Relaxed crystal structures

K2Zn2O3 (P21/c), relaxed in r2SCAN:
{"group": "P2_1/c", "cell": {"a": 5.838, "b": 6.16, "c": 6.327, "beta": 114.28}, "sites": [["K", "4e", 0.1846, 0.1312, 0.4263], ["Zn", "4e", 0.3332, 0.6128, 0.5738], ["O", "2a", 0, 0, 0], ["O", "4e", 0.4101, 0.6386, 0.2923]]}
